Relaxed structures from a DFT study of the intrinsic stacking fault on (111) in a random zinc-blende Cd0.25Zn0.75Te alloy

They can include metastable forms and reference structures, such as a clean host or a free molecule. Learned potentials proposed many of the starting structures, and made any amorphous part.

The alloy (18 Cd, 72 Te and 54 Zn atoms), relaxed in r2SCAN:
144
Lattice="13.2027 -7.6226 0 0 15.2451 0 -2.2004 1.2704 21.5868" pbc="T T T"
Zn 6.582 -1.221 0.443
Zn 4.438 2.54 0.425
Zn 8.82 10.113 0.449
Zn -0.003 10.208 0.44
Cd 10.967 -1.232 0.468
Cd 0.035 2.497 0.489
Zn 8.791 2.567 0.456
Zn 6.695 6.347 0.467
Zn 10.996 6.286 0.52
Cd 2.226 6.358 0.471
Zn 4.384 10.228 0.47
Zn 2.212 13.909 0.456
Te 8.978 -5.18 3.112
Te 6.721 -1.146 3.091
Te 8.818 2.565 3.139
Te 4.391 2.741 3.087
Te 6.747 6.343 3.126
Te -0.056 10.104 3.122
Te 4.255 10.233 3.108
Te 2.083 13.889 3.122
Te 11.032 6.297 3.19
Te 11.001 -1.305 3.286
Te 0.042 2.487 3.306
Te 2.051 6.283 3.281
Cd 6.659 -3.818 3.965
Cd 4.352 0.075 3.996
Zn 8.864 0.069 4.048
Zn 6.636 3.847 4.012
Zn 2.077 11.397 4.043
Zn 11.061 -3.847 4.095
Zn 2.182 3.794 4.144
Zn 11.013 3.779 4.05
Zn -0.06 7.625 4.123
Cd 4.407 7.597 4.104
Zn 8.892 7.585 4.077
Zn -0.018 15.191 4.098
Te 11.125 -3.897 6.736
Te 8.893 0.086 6.694
Te 11.009 3.793 6.718
Te 6.578 3.992 6.669
Te 8.849 7.614 6.742
Te 2.053 11.314 6.696
Te 4.267 0.1 6.796
Te 2.2 3.807 6.796
Te -0.023 7.588 6.778
Te 6.606 11.317 6.768
Te -0.005 15.184 6.772
Te 4.393 7.634 6.929
Zn 8.835 5.076 7.554
Zn 11.039 8.854 7.627
Zn -0.025 12.661 7.64
Cd 8.857 -2.543 7.712
Zn 2.1 1.297 7.695
Zn 11.045 1.293 7.655
Cd 6.603 1.375 7.698
Zn 0.018 5.065 7.656
Zn 4.36 5.09 7.668
Zn 2.136 8.839 7.669
Zn 6.659 8.839 7.651
Cd 4.318 12.678 7.661
Te 8.855 4.917 10.202
Te 11.034 -6.247 10.285
Te 11.007 1.243 10.324
Te 4.251 4.998 10.321
Te -0.068 5.065 10.331
Te 2.078 8.792 10.321
Te 6.746 8.976 10.282
Te 0.142 12.61 10.299
Te 2.135 1.273 10.356
Te 8.785 -2.484 10.528
Te 4.424 -2.372 10.464
Te 6.587 1.323 10.51
Cd 6.607 6.305 11.139
Zn 2.101 6.29 11.219
Cd 11.053 6.343 11.244
Zn -0.029 10.123 11.245
Cd 4.369 10.166 11.22
Zn 8.884 -5.04 11.254
Zn 2.189 -1.229 11.264
Zn 11.006 -1.248 11.269
Zn 4.315 2.512 11.252
Zn 8.852 2.486 11.251
Zn -0.006 2.57 11.26
Zn 6.613 -1.184 11.351
Te 8.937 -5.149 13.904
Te 10.979 -1.266 13.929
Te 2.175 -1.236 13.924
Te -0.028 2.524 13.936
Te 4.255 2.528 13.9
Te 8.952 2.502 13.907
Te 2.048 6.271 13.887
Te 6.727 6.415 13.933
Te -0.02 10.153 13.916
Te 6.589 -1.1 13.992
Te 4.259 10.238 14.02
Te 11.056 6.338 14.069
Cd 6.65 -3.788 14.837
Zn 11.031 -3.785 14.798
Zn 4.335 0.048 14.833
Zn 2.123 3.788 14.841
Cd 6.613 3.764 14.842
Zn -0.057 7.625 14.803
Zn 2.089 11.504 14.804
Zn 0.032 0.018 14.854
Zn 8.836 0.027 14.855
Zn 11.049 3.807 14.87
Cd 4.348 7.57 14.868
Zn 8.876 7.617 14.865
Te 2.082 11.512 17.449
Te 11.008 -3.698 17.456
Te 0.134 -0.024 17.505
Te 8.77 0.021 17.526
Te 4.405 0.15 17.492
Te 2.215 3.83 17.513
Te 10.982 3.824 17.531
Te 8.733 7.527 17.509
Te -0.119 7.59 17.461
Te 6.712 11.341 17.643
Te 6.609 3.81 17.657
Te 4.5 7.535 17.667
Zn 0.018 5.086 18.336
Cd 11.012 -6.349 18.408
Zn 8.828 -2.506 18.402
Zn 6.604 1.295 18.427
Zn 10.956 1.294 18.37
Zn -0.048 12.724 18.427
Cd 4.406 -2.499 18.473
Zn 2.222 1.324 18.464
Zn 4.406 5.031 18.505
Zn 8.804 5.054 18.473
Zn 6.659 8.827 18.507
Cd 2.17 8.89 18.457
Te 11.009 1.402 21.025
Te 0.114 5.022 20.993
Te 8.732 -2.594 21.054
Te 6.475 1.358 21.084
Te 0.002 12.692 21.104
Te 2.172 1.266 21.154
Te 4.412 5.096 21.169
Te 8.789 5.07 21.154
Te 10.997 8.716 21.216
Te 6.667 8.859 21.168
Te 4.415 -2.515 21.302
Te 2.361 8.982 21.265

The alloy (18 Cd, 72 Te and 54 Zn atoms), relaxed in r2SCAN:
144
Lattice="13.2027 -7.6226 0 0 15.2451 0 0 -2.5409 21.587" pbc="T T T"
Zn 8.808 -5.057 0.436
Zn 8.886 2.536 0.423
Zn 6.615 6.378 0.442
Cd 13.169 -5.008 0.483
Zn 6.651 -1.241 0.454
Zn 10.99 -1.222 0.467
Cd 4.423 2.555 0.462
Zn 10.987 6.289 0.474
Zn 2.165 6.385 0.468
Zn 0 10.114 0.46
Zn 4.359 10.122 0.504
Cd 2.243 13.887 0.477
Te 8.937 -4.979 3.089
Te 11.014 -1.241 3.144
Te 6.599 -1.058 3.11
Te 8.943 2.534 3.091
Te 11.162 6.244 3.128
Te 2.127 6.285 3.141
Te 6.47 6.403 3.087
Te 0.032 10.115 3.147
Te 4.257 10.09 3.158
Te 2.247 -1.336 3.299
Te 0 2.51 3.299
Te 4.253 2.478 3.272
Cd 6.564 -3.742 3.976
Zn 8.841 0.052 4.017
Zn 0.002 7.607 4.047
Zn 4.281 7.574 4.021
Cd 8.85 7.605 3.99
Zn 11.065 -3.742 4.053
Zn 0.059 -0.043 4.078
Zn 4.379 -0.011 4.142
Zn 2.142 3.809 4.136
Cd 6.615 3.777 4.107
Zn 11.089 3.759 4.061
Zn 2.159 11.385 4.125
Te 11.089 -3.722 6.697
Te 0.125 -0.09 6.726
Te 8.781 0.188 6.673
Te 11.05 3.797 6.732
Te 4.257 7.498 6.682
Te 0.004 7.611 6.715
Te 6.467 -3.711 6.783
Te 4.398 -0.002 6.795
Te 2.181 3.774 6.786
Te 8.802 7.504 6.785
Te 2.187 11.373 6.788
Te 6.596 3.821 6.929
Zn 11.036 1.268 7.563
Zn 0.042 5.109 7.648
Zn 2.179 8.845 7.635
Zn 0.027 12.668 7.635
Cd 11.063 -6.355 7.703
Zn 4.302 -2.513 7.691
Cd 8.796 -2.433 7.697
Zn 2.216 1.25 7.659
Zn 6.56 1.278 7.67
Zn 4.34 5.03 7.668
Zn 8.864 5.02 7.652
Cd 6.511 8.872 7.661
Te 11.053 1.11 10.208
Te 6.451 1.19 10.323
Te 2.133 1.253 10.332
Te 4.282 4.986 10.32
Te 0.004 5.058 10.317
Te 8.95 5.16 10.284
Te 2.342 8.802 10.295
Te 0.029 12.81 10.293
Te 4.334 -2.535 10.354
Te 10.988 -6.298 10.518
Te 8.783 -2.485 10.51
Te 6.622 9.066 10.462
Zn 11.05 -1.324 11.244
Zn 4.301 2.483 11.218
Cd 8.804 2.493 11.153
Zn 2.171 6.315 11.235
Cd 6.576 6.358 11.216
Zn 8.819 -4.997 11.34
Zn 6.512 -1.295 11.258
Zn 2.194 -1.24 11.266
Zn 0.002 2.565 11.259
Zn 11.082 6.395 11.262
Cd 0.051 10.153 11.252
Zn 4.388 10.209 11.263
Te 13.182 -5.08 13.916
Te 2.173 -1.291 13.945
Te 6.451 -1.281 13.906
Te 11.153 -1.312 13.899
Te 4.251 2.465 13.886
Te 8.924 2.592 13.947
Te 2.186 6.344 13.904
Te 11.138 6.282 13.914
Te 4.38 10.199 13.921
Te 8.806 -4.92 13.98
Te 6.477 6.428 14.016
Te 0.048 10.136 14.079
Zn 6.557 -3.771 14.811
Zn 11.046 -3.783 14.845
Zn 0.029 0.03 14.804
Zn 2.138 3.82 14.782
Zn 4.303 7.689 14.786
Cd 8.816 -0.062 14.854
Zn 4.318 -0.012 14.851
Cd 6.549 3.764 14.877
Zn 11.071 3.801 14.873
Zn 0.05 7.599 14.874
Cd 8.859 7.646 14.865
Zn 2.227 11.441 14.854
Te 2.066 3.796 17.437
Te 4.301 7.694 17.429
Te 10.985 -3.779 17.517
Te 6.648 -3.671 17.465
Te 4.405 0.044 17.526
Te 13.184 -0.022 17.539
Te 0 0.133 17.464
Te 10.922 3.717 17.518
Te 2.33 11.391 17.503
Te 8.816 -0.018 17.67
Te 6.698 3.741 17.678
Te 8.923 7.541 17.674
Zn 2.2 1.316 18.347
Zn 11.03 -6.283 18.429
Zn 4.452 -2.496 18.36
Zn 13.158 -2.541 18.442
Cd 4.349 5.079 18.448
Zn 2.16 8.875 18.402
Cd 0.01 12.718 18.379
Zn 8.832 -2.531 18.462
Zn 6.621 1.23 18.499
Zn 11.019 1.234 18.459
Zn 8.856 5.026 18.543
Cd 6.602 8.941 18.487
Te 4.516 -2.604 21.013
Te 2.206 1.412 21.008
Te 10.883 -6.232 21.086
Te 13.181 -2.552 21.129
Te 8.821 -2.528 21.136
Te 11.058 1.25 21.131
Te 2.191 8.715 21.067
Te 6.751 1.332 21.154
Te 13.115 5.028 21.185
Te 8.827 5.091 21.211
Te 4.391 5.072 21.262
Te 6.559 8.889 21.318

The alloy (18 Cd, 72 Te and 54 Zn atoms), relaxed in r2SCAN:
144
Lattice="13.2027 -7.6226 0 0 15.2451 0 2.2004 1.2704 21.587" pbc="T T T"
Zn 13.206 -5.102 0.449
Zn 8.831 -5.04 0.425
Zn 10.995 -1.241 0.409
Zn 8.86 2.53 0.419
Zn 6.587 -1.309 0.466
Cd 4.385 2.449 0.479
Zn 13.187 2.585 0.454
Zn 11.082 6.346 0.477
Cd 2.118 6.365 0.479
Cd 6.666 6.361 0.482
Zn 4.36 10.236 0.515
Zn 2.22 13.923 0.487
Te 13.374 -5.164 3.109
Te 6.471 -1.332 3.128
Te 11.128 -1.16 3.061
Te 13.22 2.569 3.137
Te 8.807 2.738 3.084
Te 11.139 6.342 3.13
Te 8.68 10.22 3.073
Te 4.333 10.12 3.178
Te 2.242 13.928 3.167
Te 4.433 2.483 3.297
Te 2.192 6.312 3.297
Te 6.469 6.289 3.293
Cd 11.056 -3.817 3.978
Cd 8.767 0.069 3.983
Zn 13.257 0.067 4.042
Zn 11.041 3.847 4.019
Zn 6.501 11.406 4.022
Zn 4.374 -0.045 4.119
Zn 2.256 3.775 4.103
Zn 6.587 3.79 4.126
Zn 4.342 7.62 4.122
Cd 8.815 7.605 4.126
Zn 13.296 7.59 4.051
Zn 2.197 11.422 4.067
Te 13.288 0.09 6.689
Te 2.328 3.723 6.741
Te 10.98 3.995 6.674
Te 13.253 7.615 6.726
Te 6.467 11.316 6.683
Te 2.201 11.424 6.731
Te 11.008 -3.927 6.775
Te 4.396 -0.061 6.783
Te 8.673 0.099 6.786
Te 6.602 3.805 6.785
Te 4.38 7.587 6.78
Te 8.797 7.639 6.943
Zn 2.233 1.23 7.631
Zn 13.23 5.085 7.563
Zn 2.241 8.916 7.648
Zn 4.385 12.656 7.633
Cd 8.721 -2.563 7.667
Cd 13.262 -2.539 7.706
Zn 6.507 1.299 7.69
Cd 11.001 1.377 7.702
Zn 4.425 5.065 7.658
Zn 8.758 5.09 7.668
Zn 6.537 8.845 7.67
Zn 11.069 8.838 7.654
Te 13.245 4.918 10.21
Te 2.228 1.373 10.287
Te 8.648 5.001 10.322
Te 4.333 5.066 10.332
Te 6.48 8.796 10.324
Te 2.201 8.865 10.318
Te 11.146 8.971 10.285
Te 4.544 12.607 10.294
Te 6.535 1.275 10.351
Te 13.185 -2.486 10.521
Te 8.823 -2.372 10.467
Te 10.983 1.325 10.514
Zn 6.5 6.293 11.225
Cd 11.001 6.304 11.16
Zn 4.368 10.121 11.24
Cd 8.772 10.166 11.229
Cd 2.25 13.96 11.237
Zn 13.28 -5.041 11.253
Zn 6.588 -1.225 11.259
Zn 11.017 -1.184 11.345
Zn 8.711 2.517 11.256
Zn 13.252 2.484 11.252
Zn 4.392 2.57 11.256
Zn 2.201 6.374 11.265
Te 13.334 -5.154 13.902
Te 6.581 -1.227 13.916
Te 4.368 2.523 13.933
Te 8.652 2.538 13.903
Te 13.364 2.492 13.909
Te 6.453 6.277 13.895
Te 2.175 6.353 13.924
Te 4.384 10.147 13.91
Te 10.998 -1.099 13.985
Te 11.13 6.405 13.954
Te 8.676 10.247 14.03
Te 2.253 13.949 14.062
Zn 4.424 0.012 14.839
Zn 8.75 0.055 14.82
Cd 11.026 3.744 14.847
Zn 2.22 3.836 14.792
Zn 6.511 3.792 14.847
Zn 4.337 7.62 14.803
Zn 6.491 11.511 14.779
Cd 11.067 -3.778 14.86
Zn 13.238 0.02 14.864
Cd 8.754 7.578 14.882
Zn 13.284 7.614 14.869
Zn 2.257 11.422 14.876
Te 2.185 3.92 17.45
Te 6.469 11.522 17.42
Te 4.517 -0.037 17.488
Te 13.169 0.008 17.541
Te 8.83 0.156 17.476
Te 6.589 3.828 17.52
Te 13.151 7.533 17.514
Te 4.259 7.582 17.461
Te 2.19 11.437 17.54
Te 11.137 -3.878 17.667
Te 11.033 3.775 17.662
Te 8.912 7.543 17.684
Zn 4.38 5.081 18.349
Cd 8.792 -2.497 18.427
Cd 2.224 1.283 18.433
Zn 6.622 1.293 18.402
Zn 8.817 5.007 18.441
Zn 2.139 8.912 18.397
Cd 6.556 8.897 18.398
Zn 4.355 12.723 18.448
Zn 13.253 -2.495 18.485
Zn 11.019 1.27 18.494
Zn 13.217 5.054 18.463
Zn 11.081 8.847 18.504
Te 4.31 5.021 21.012
Te 6.599 1.088 21.066
Te 15.269 1.38 21.059
Te 8.894 4.993 21.081
Te 13.224 5.113 21.138
Te 4.375 12.703 21.134
Te 8.793 -2.558 21.248
Te 13.237 -2.512 21.166
Te 10.973 1.244 21.175
Te 6.591 9.037 21.199
Te 11.181 8.96 21.157
Te 2.257 1.255 21.252

The alloy (18 Cd, 72 Te and 54 Zn atoms), relaxed in r2SCAN:
144
Lattice="13.2027 -7.6226 0 0 15.2451 0 0 -2.5409 21.5858" pbc="T T T"
Zn 4.368 -2.53 0.431
Cd 13.177 -2.499 0.434
Cd 2.244 1.23 0.445
Zn 6.68 1.173 0.428
Zn 11.014 1.291 0.434
Zn 8.863 5.026 0.397
Cd 4.434 5.099 0.437
Zn 10.953 -6.367 0.468
Zn 8.828 -2.539 0.464
Zn 13.186 5.041 0.481
Zn 6.595 8.901 0.476
Zn 2.162 9.012 0.476
Te 8.928 4.95 3.05
Te 11.15 -6.253 3.125
Te 4.214 -2.461 3.092
Te 8.952 -2.489 3.125
Te 6.592 1.089 3.094
Te 11.039 1.262 3.122
Te 6.47 8.811 3.12
Te 4.283 5.101 3.249
Te 13.197 5.085 3.154
Te 2.145 8.942 3.152
Te 2.232 1.313 3.266
Te 0.057 5.129 3.253
Cd 6.563 -3.745 3.972
Zn 0.054 -0.007 4.029
Zn 8.847 0.021 4.013
Zn 11.069 3.761 4.05
Cd 8.859 7.599 3.991
Zn 11.089 -3.759 4.051
Zn 4.374 -0.013 4.089
Cd 6.606 3.736 4.096
Zn 4.282 7.619 4.053
Zn 0.006 7.653 4.076
Zn 2.144 11.441 4.079
Zn 2.167 3.81 4.158
Te 11.106 -3.74 6.701
Te 0.13 -0.086 6.692
Te 8.787 0.19 6.676
Te 11.044 3.8 6.73
Te 4.252 7.524 6.716
Te 0.005 7.631 6.747
Te 6.473 -3.704 6.785
Te 4.398 0.004 6.758
Te 2.18 3.767 6.808
Te 8.799 7.497 6.791
Te 2.194 11.4 6.756
Te 6.587 3.814 6.924
Zn 11.031 1.277 7.586
Zn 2.178 8.881 7.65
Zn 0.026 12.677 7.615
Cd 11.069 -6.374 7.708
Zn 4.307 -2.499 7.679
Cd 8.813 -2.436 7.691
Zn 2.217 1.24 7.66
Zn 6.557 1.271 7.665
Zn 4.34 5.039 7.671
Zn 8.854 5.012 7.655
Zn 0.043 5.115 7.657
Cd 6.521 8.884 7.679
Te 11.045 1.112 10.229
Te 4.336 -2.532 10.343
Te 2.133 1.249 10.33
Te 6.446 1.185 10.317
Te 4.282 4.988 10.323
Te 0.005 5.06 10.325
Te 8.939 5.154 10.287
Te 2.338 8.817 10.306
Te 0.027 12.813 10.275
Te 10.989 -6.303 10.52
Te 8.791 -2.489 10.505
Te 6.625 9.064 10.48
Zn 6.517 -1.3 11.246
Zn 4.3 2.483 11.215
Cd 8.79 2.491 11.167
Zn 2.172 6.322 11.235
Cd 6.571 6.355 11.236
Zn 8.824 -4.996 11.347
Zn 11.052 -1.326 11.258
Zn 2.193 -1.245 11.256
Zn 0.003 2.563 11.258
Zn 11.077 6.387 11.251
Cd 0.044 10.165 11.255
Zn 4.39 10.217 11.267
Te 13.182 -5.083 13.916
Te 2.171 -1.288 13.931
Te 6.46 -1.283 13.894
Te 11.16 -1.317 13.914
Te 4.253 2.466 13.884
Te 2.188 6.35 13.904
Te 11.129 6.277 13.901
Te 4.38 10.212 13.926
Te 8.811 -4.918 13.988
Te 8.915 2.594 13.962
Te 6.463 6.423 14.038
Te 0.047 10.152 14.081
Zn 6.561 -3.766 14.817
Zn 0.019 0.021 14.785
Zn 4.324 -0.02 14.827
Zn 2.139 3.82 14.779
Zn 4.294 7.706 14.797
Zn 11.052 -3.791 14.866
Cd 8.82 -0.065 14.856
Cd 6.542 3.757 14.91
Zn 11.065 3.805 14.883
Zn 0.056 7.615 14.867
Cd 8.853 7.643 14.855
Zn 2.227 11.455 14.858
Te 13.19 -7.519 17.44
Te 2.067 3.781 17.432
Te 4.282 7.72 17.441
Te 11 -3.809 17.544
Te 6.652 -3.674 17.472
Te 4.412 0.018 17.497
Te 13.199 0.003 17.529
Te 10.915 3.716 17.528
Te 2.327 11.416 17.51
Te 8.828 -0.039 17.672
Te 6.684 3.708 17.715
Te 8.91 7.522 17.662
Zn 2.199 1.276 18.286
Zn 11.027 -6.331 18.434
Zn 4.459 -2.502 18.383
Zn 13.17 -2.516 18.407
Zn 11.022 1.229 18.449
Cd 4.342 5.092 18.415
Zn 2.152 8.92 18.433
Cd 0 12.708 18.415
Zn 8.845 -2.552 18.465
Zn 6.617 1.179 18.497
Zn 8.84 5.017 18.548
Cd 6.607 8.935 18.481
Te 2.2 1.269 20.921
Te 4.542 -2.61 21.038
Te 10.906 -6.425 21.087
Te 8.874 -2.586 21.131
Te 6.719 1.15 21.144
Te 11.04 1.253 21.112
Te 0.016 5.238 21.068
Te 2.182 8.957 21.106
Te 8.772 5.044 21.208
Te 13.084 5.006 21.222
Te 4.357 5.254 21.214
Te 6.599 8.909 21.305

The alloy (18 Cd, 72 Te and 54 Zn atoms), relaxed in r2SCAN:
144
Lattice="13.2027 -7.6226 0 0 15.2451 0 2.2004 1.2704 21.5868" pbc="T T T"
Zn 8.763 -2.571 0.434
Cd 13.185 -2.494 0.423
Zn 6.648 1.214 0.419
Zn 11.025 1.306 0.41
Zn 8.827 5.027 0.432
Zn 10.943 8.831 0.433
Cd 2.239 1.218 0.461
Zn 13.19 5.049 0.483
Cd 4.447 5.093 0.46
Zn 6.597 8.911 0.487
Zn 2.181 9.015 0.462
Zn 4.392 12.701 0.466
Te 8.67 -2.613 3.084
Te 6.429 1.329 3.078
Te 11.139 1.322 3.084
Te 8.787 4.911 3.098
Te 11.117 8.78 3.078
Te 6.495 8.917 3.143
Te 2.234 8.955 3.134
Te 4.35 12.745 3.145
Te 13.372 -2.445 3.237
Te 13.234 5.07 3.157
Te 2.207 1.288 3.283
Te 4.423 5.107 3.278
Cd 11.039 -3.816 4.009
Cd 8.773 0.061 3.977
Zn 13.291 0.083 4.035
Zn 11.036 3.821 4.011
Zn 6.493 11.42 4.017
Zn 4.371 -0.008 4.099
Zn 2.272 3.814 4.125
Zn 6.58 3.786 4.077
Zn 4.36 7.644 4.074
Cd 8.789 7.561 4.098
Zn 13.255 7.575 4.076
Zn 2.21 11.447 4.061
Te 13.313 0.095 6.688
Te 10.985 3.999 6.674
Te 4.382 7.59 6.748
Te 6.46 11.328 6.685
Te 2.213 11.438 6.733
Te 10.997 -3.933 6.809
Te 4.407 -0.041 6.773
Te 8.683 0.107 6.786
Te 2.336 3.732 6.764
Te 6.599 3.812 6.751
Te 13.239 7.609 6.755
Te 8.781 7.627 6.921
Zn 2.233 1.23 7.633
Zn 13.235 5.078 7.582
Zn 2.258 8.928 7.649
Zn 4.389 12.679 7.641
Cd 8.714 -2.551 7.68
Cd 13.259 -2.534 7.71
Zn 6.517 1.314 7.685
Cd 11.018 1.378 7.699
Zn 4.435 5.076 7.659
Zn 8.754 5.081 7.658
Zn 6.531 8.85 7.656
Zn 11.048 8.824 7.667
Te 13.253 4.915 10.226
Te 6.54 1.283 10.347
Te 2.231 1.374 10.29
Te 8.65 4.999 10.312
Te 4.341 5.071 10.33
Te 6.48 8.799 10.31
Te 2.21 8.867 10.317
Te 11.138 8.965 10.296
Te 4.545 12.621 10.299
Te 13.189 -2.487 10.525
Te 8.825 -2.366 10.48
Te 10.994 1.322 10.512
Zn 8.722 2.516 11.248
Zn 6.507 6.299 11.216
Cd 10.999 6.296 11.162
Zn 4.373 10.129 11.234
Cd 8.766 10.169 11.229
Zn 13.279 -5.044 11.252
Zn 6.59 -1.215 11.265
Zn 13.26 2.479 11.26
Zn 4.396 2.574 11.253
Zn 2.206 6.375 11.262
Cd 2.252 13.967 11.257
Zn 11.025 -1.185 11.355
Te 13.332 -5.158 13.903
Te 6.581 -1.225 13.923
Te 4.369 2.524 13.931
Te 8.661 2.53 13.894
Te 13.365 2.487 13.919
Te 6.452 6.274 13.882
Te 2.178 6.35 13.922
Te 4.381 10.155 13.902
Te 11.009 -1.109 13.996
Te 11.119 6.396 13.956
Te 8.662 10.238 14.031
Te 2.248 13.958 14.082
Zn 8.76 0.049 14.818
Zn 2.219 3.834 14.794
Zn 6.523 3.788 14.828
Zn 4.34 7.627 14.784
Zn 6.485 11.512 14.785
Cd 11.056 -3.796 14.856
Zn 4.43 0.019 14.851
Zn 13.249 0.016 14.881
Cd 11.025 3.738 14.859
Cd 8.745 7.57 14.886
Zn 13.264 7.612 14.877
Zn 2.255 11.426 14.878
Te 4.272 7.591 17.437
Te 6.466 11.521 17.426
Te 4.534 -0.019 17.503
Te 8.855 0.147 17.473
Te 6.612 3.824 17.497
Te 2.19 3.925 17.451
Te 13.113 7.532 17.523
Te 2.194 11.446 17.542
Te 13.197 0.004 17.563
Te 11.119 -3.913 17.664
Te 11.036 3.769 17.675
Te 8.884 7.524 17.689
Zn 4.408 5.088 18.3
Cd 8.796 -2.506 18.421
Cd 2.207 1.275 18.392
Zn 6.659 1.304 18.394
Zn 2.172 8.922 18.404
Cd 6.55 8.9 18.42
Zn 4.355 12.738 18.443
Zn 13.228 -2.517 18.464
Zn 11.043 1.262 18.496
Zn 8.82 4.997 18.464
Zn 13.216 5.054 18.463
Zn 11.03 8.824 18.54
Te 4.413 5.073 20.938
Te 13.096 -2.622 21.123
Te 6.737 1.188 21.053
Te 8.914 4.975 21.105
Te 13.224 5.089 21.13
Te 2.227 9.055 21.06
Te 4.392 12.777 21.119
Te 8.768 -2.55 21.237
Te 11.058 1.228 21.168
Te 10.949 8.842 21.199
Te 15.294 8.812 21.195
Te 6.571 9.054 21.22

The alloy (18 Cd, 72 Te and 54 Zn atoms), relaxed in r2SCAN:
144
Lattice="13.2027 -7.6226 0 0 15.2451 0 -2.2004 1.2704 21.5848" pbc="T T T"
Cd 2.216 1.242 0.412
Zn 6.716 1.221 0.436
Zn 11.014 1.299 0.415
Cd -0.029 5.121 0.444
Cd 4.443 5.087 0.445
Zn 2.143 9.016 0.446
Zn 4.376 12.685 0.421
Zn 8.836 -2.541 0.457
Zn 8.848 5.054 0.465
Zn 6.652 8.892 0.461
Zn 10.925 8.857 0.495
Zn -0.03 12.677 0.48
Te 8.967 -2.457 3.116
Te 6.743 1.307 3.104
Te 11.046 1.31 3.098
Te 8.836 5.066 3.146
Te 6.728 8.762 3.1
Te 2.065 8.935 3.109
Te 4.242 12.635 3.072
Te 10.988 -6.339 3.167
Te 2.027 1.35 3.223
Te -0.05 12.729 3.153
Te 4.378 4.901 3.253
Te 0.028 5.115 3.264
Cd 6.637 -3.809 3.96
Cd 4.383 0.046 4.016
Zn 8.903 0.05 3.998
Zn 6.659 3.807 4.047
Zn 11.01 3.803 4.041
Zn 2.083 11.413 4.038
Zn 11.059 -3.817 4.056
Zn -0.047 7.643 4.075
Cd 4.361 7.595 4.093
Zn 8.874 7.571 4.075
Zn -0.071 15.234 4.084
Zn 2.148 3.806 4.169
Te 11.133 -3.9 6.71
Te 8.921 0.073 6.657
Te 11.011 3.802 6.719
Te 6.597 3.988 6.705
Te -0.018 7.588 6.747
Te 8.846 7.605 6.749
Te 2.06 11.325 6.699
Te 4.285 0.1 6.821
Te 2.183 3.818 6.819
Te 6.598 11.319 6.769
Te -0.015 15.198 6.765
Te 4.376 7.636 6.923
Zn 11.056 1.295 7.639
Zn 8.846 5.076 7.59
Zn 6.649 8.835 7.643
Zn 11.029 8.86 7.63
Zn -0.022 12.673 7.635
Cd 8.863 -2.55 7.695
Zn 2.101 1.298 7.692
Cd 6.64 1.358 7.701
Zn 0.003 5.077 7.666
Zn 4.361 5.09 7.67
Zn 2.127 8.847 7.668
Cd 4.322 12.68 7.69
Te 8.858 4.923 10.232
Te 11.031 -6.241 10.285
Te 11.009 1.245 10.31
Te 4.251 5.001 10.323
Te -0.074 5.071 10.334
Te 2.072 8.796 10.319
Te 6.737 8.972 10.277
Te 0.142 12.62 10.295
Te 2.134 1.275 10.355
Te 8.785 -2.485 10.511
Te 4.422 -2.374 10.488
Te 6.595 1.32 10.513
Zn 8.874 -5.04 11.245
Zn 4.319 2.512 11.246
Zn 2.1 6.293 11.218
Cd 6.601 6.307 11.156
Zn -0.033 10.131 11.235
Cd 4.365 10.159 11.232
Zn 2.187 -1.222 11.274
Zn 11 -1.244 11.262
Zn 8.859 2.483 11.257
Zn -0.006 2.573 11.258
Cd 11.061 6.353 11.256
Zn 6.622 -1.187 11.352
Te 8.932 -5.157 13.894
Te 10.983 -1.27 13.919
Te 2.179 -1.228 13.934
Te -0.026 2.525 13.935
Te 4.262 2.526 13.895
Te 8.966 2.489 13.913
Te 2.052 6.272 13.885
Te -0.015 10.16 13.905
Te 6.608 -1.109 13.993
Te 6.719 6.404 13.951
Te 4.262 10.232 14.034
Te 11.061 6.339 14.082
Cd 6.655 -3.795 14.848
Zn 11.022 -3.79 14.783
Zn 4.357 0.045 14.823
Cd 6.626 3.745 14.847
Zn 2.128 3.788 14.837
Zn -0.057 7.633 14.78
Zn 2.092 11.509 14.803
Zn 0.034 0.025 14.87
Zn 8.85 0.015 14.868
Zn 11.056 3.805 14.873
Cd 4.342 7.566 14.897
Zn 8.871 7.611 14.864
Te 10.992 -3.701 17.438
Te -0.126 7.605 17.433
Te 2.075 11.528 17.448
Te 0.132 -0.005 17.524
Te 8.795 -0.003 17.544
Te 4.444 0.143 17.48
Te 2.215 3.831 17.509
Te 10.987 3.82 17.535
Te 8.719 7.523 17.507
Te 6.629 3.774 17.663
Te 4.476 7.53 17.7
Te 6.713 11.334 17.655
Zn 0.001 5.1 18.279
Cd 10.993 -6.342 18.406
Zn 8.828 -2.525 18.443
Zn 2.263 1.317 18.427
Zn 10.964 1.294 18.394
Zn -0.057 12.739 18.426
Cd 4.408 -2.501 18.467
Zn 6.643 1.261 18.459
Zn 4.427 5.005 18.481
Zn 8.809 5.05 18.463
Zn 6.645 8.821 18.511
Cd 2.144 8.907 18.455
Te 0 5.099 20.912
Te 8.709 -2.632 21.1
Te 2.358 1.21 21.092
Te 6.676 1.225 21.123
Te 11.009 1.418 21.051
Te 4.537 4.988 21.127
Te 8.816 5.082 21.133
Te -0.032 12.777 21.095
Te 6.586 8.84 21.163
Te 10.859 8.822 21.212
Te 4.413 -2.534 21.29
Te 2.173 9.069 21.26
